Relaxed surfaces of Zr2S4GeSe (R3m)

Miller indices refer to the conventional cell with roughly a = 3.7 Å, c = 55.8 Å. A slab's termination, or an adsorbate's site, needn't be the most stable one. Unless it was free, the lattice is the bulk crystal's, which may come from another functional.

A (0001) slab (1 Ge, 4 S, 1 Se and 2 Zr atoms), relaxed in r2SCAN with the first 2 atoms held:
8
Lattice="3.6827 0 0 -1.8413 3.1893 0 0 0 28.9902" pbc="T T F"
Ge 0 2.126 13.783
Se 1.841 1.063 15.193
S 0 0 7.509
Zr 0 2.126 8.946
S 1.841 1.063 10.388
S 0 2.126 18.619
Zr 1.841 1.063 20.059
S 0 0 21.496

A (0 1 -1 23) slab (6 Ge, 24 S, 6 Se and 12 Zr atoms), relaxed in r2SCAN with the first 24 atoms held:
48
Lattice="3.6827 0 0 1.8413 29.9015 0 0 0 28.2759" pbc="T T F"
S 1.841 1.17 11.597
Zr 3.683 28.502 11.64
S 3.683 25.935 11.689
S 1.841 9.899 12.917
S 1.841 4.763 13.007
Zr 1.841 7.328 12.958
Ge 1.841 15.334 13.25
Se 1.841 17.884 13.179
S 1.841 28.463 13.433
S 1.841 23.327 13.524
Zr 1.841 25.894 13.476
S 3.683 2.155 14.843
Zr 3.683 4.72 14.794
S 3.683 7.291 14.753
Se 3.683 15.276 15.015
Ge 3.683 12.726 15.085
Zr 3.683 23.286 15.312
S 3.683 25.855 15.269
S 3.683 20.72 15.36
Zr 1.841 2.112 16.63
S 1.841 4.683 16.589
S 3.683 29.448 16.679
Ge 1.841 10.118 16.921
Se 1.841 12.668 16.85
S 3.683 13.108 7.729
S 1.841 1.764 8.253
Zr 1.841 12.412 9.181
S 1.841 9.955 9.292
Zr 3.683 1.09 9.716
Ge 1.841 19.707 9.728
S 1.841 28.516 9.795
S 3.683 12.502 11.068
S 3.683 7.396 11.165
Zr 3.683 9.972 11.155
Se 3.683 20.531 11.213
Ge 3.683 17.943 11.38
Zr 1.841 20.636 17.125
S 1.841 23.233 17.093
S 1.841 18.129 17.262
S 3.683 2.107 18.473
Zr 1.841 29.535 18.564
Ge 3.683 7.474 18.682
Se 3.683 10.047 18.659
S 3.683 20.708 18.979
Zr 3.683 18.249 19.153
S 3.683 28.859 20.022
Se 1.841 6.992 20.158
S 1.841 17.619 20.627
